Relaxed crystal structures

CaC2 (Pa-3), relaxed in r2SCAN:
{"group": "Pa-3", "cell": {"a": 5.83}, "sites": [["Ca", "4a", 0, 0, 0], ["C", "8c", 0.4383, 0.4383, 0.4383]]}

CaC2 (P3121), relaxed in r2SCAN:
{"group": "P3_121", "cell": {"a": 3.938, "c": 10.754}, "sites": [["Ca", "3a", 0.764, 0, "1/3"], ["C", "6c", 0.5485, 0.8708, 0.8745]]}

CaC2 (P3121), relaxed in r2SCAN:
{"group": "P3_121", "cell": {"a": 3.948, "c": 10.92}, "sites": [["Ca", "3a", 0.5668, 0, "1/3"], ["C", "6c", 0.7793, 0.1139, 0.878]]}

CaC2 (R-3m), relaxed in r2SCAN:
{"group": "R-3m", "cell": {"a": 3.862, "c": 11.784}, "sites": [["Ca", "3a", 0, 0, 0], ["C", "6c", 0, 0, 0.4471]]}

CaC2 (Pnma), relaxed in r2SCAN:
{"group": "Pnma", "cell": {"a": 9.017, "b": 5.418, "c": 3.946}, "sites": [["Ca", "4c", 0.1291, 0.25, 0.1879], ["C", "4c", 0.3251, 0.25, 0.6463], ["C", "4c", 0.4387, 0.25, 0.8281]]}

CaC2 (Cmc21), relaxed in r2SCAN:
{"group": "Cmc2_1", "cell": {"a": 3.789, "b": 6.983, "c": 7.339}, "sites": [["Ca", "4a", 0, 0.9466, 0], ["C", "4a", 0, 0.3865, 0.3089], ["C", "4a", 0, 0.2651, 0.1837]]}

CaC2 (C2/m), relaxed in r2SCAN:
{"group": "C2/m", "cell": {"a": 7.054, "b": 3.805, "c": 14.462, "beta": 90.47}, "sites": [["Ca", "4i", 0.3766, 0, 0.1223], ["Ca", "4i", 0.2768, 0, 0.3746], ["C", "4i", 0.0651, 0, 0.0296], ["C", "4i", 0.7126, 0, 0.2181], ["C", "4i", 0.5912, 0, 0.2807], ["C", "4i", 0.941, 0, 0.4676]]}

CaC2 (C2/m), relaxed in r2SCAN:
{"group": "C2/m", "cell": {"a": 7.05, "b": 3.787, "c": 11.069, "beta": 98.25}, "sites": [["Ca", "2d", 0.5, 0, 0.5], ["Ca", "4i", 0.3161, 0, 0.1657], ["C", "4i", 0.9511, 0, 0.0427], ["C", "4i", 0.6604, 0, 0.2897], ["C", "4i", 0.7994, 0, 0.3737]]}

CaC2 (C2/m), relaxed in r2SCAN:
{"group": "C2/m", "cell": {"a": 7.028, "b": 3.799, "c": 21.916, "beta": 95.66}, "sites": [["Ca", "4i", 0.6499, 0, 0.0814], ["Ca", "4i", 0.8065, 0, 0.249], ["Ca", "4i", 0.7532, 0, 0.4166], ["C", "4i", 0.9417, 0, 0.0198], ["C", "4i", 0.3352, 0, 0.1449], ["C", "4i", 0.4701, 0, 0.1867], ["C", "4i", 0.1597, 0, 0.3125], ["C", "4i", 0.0506, 0, 0.3542], ["C", "4i", 0.4351, 0, 0.4784]]}
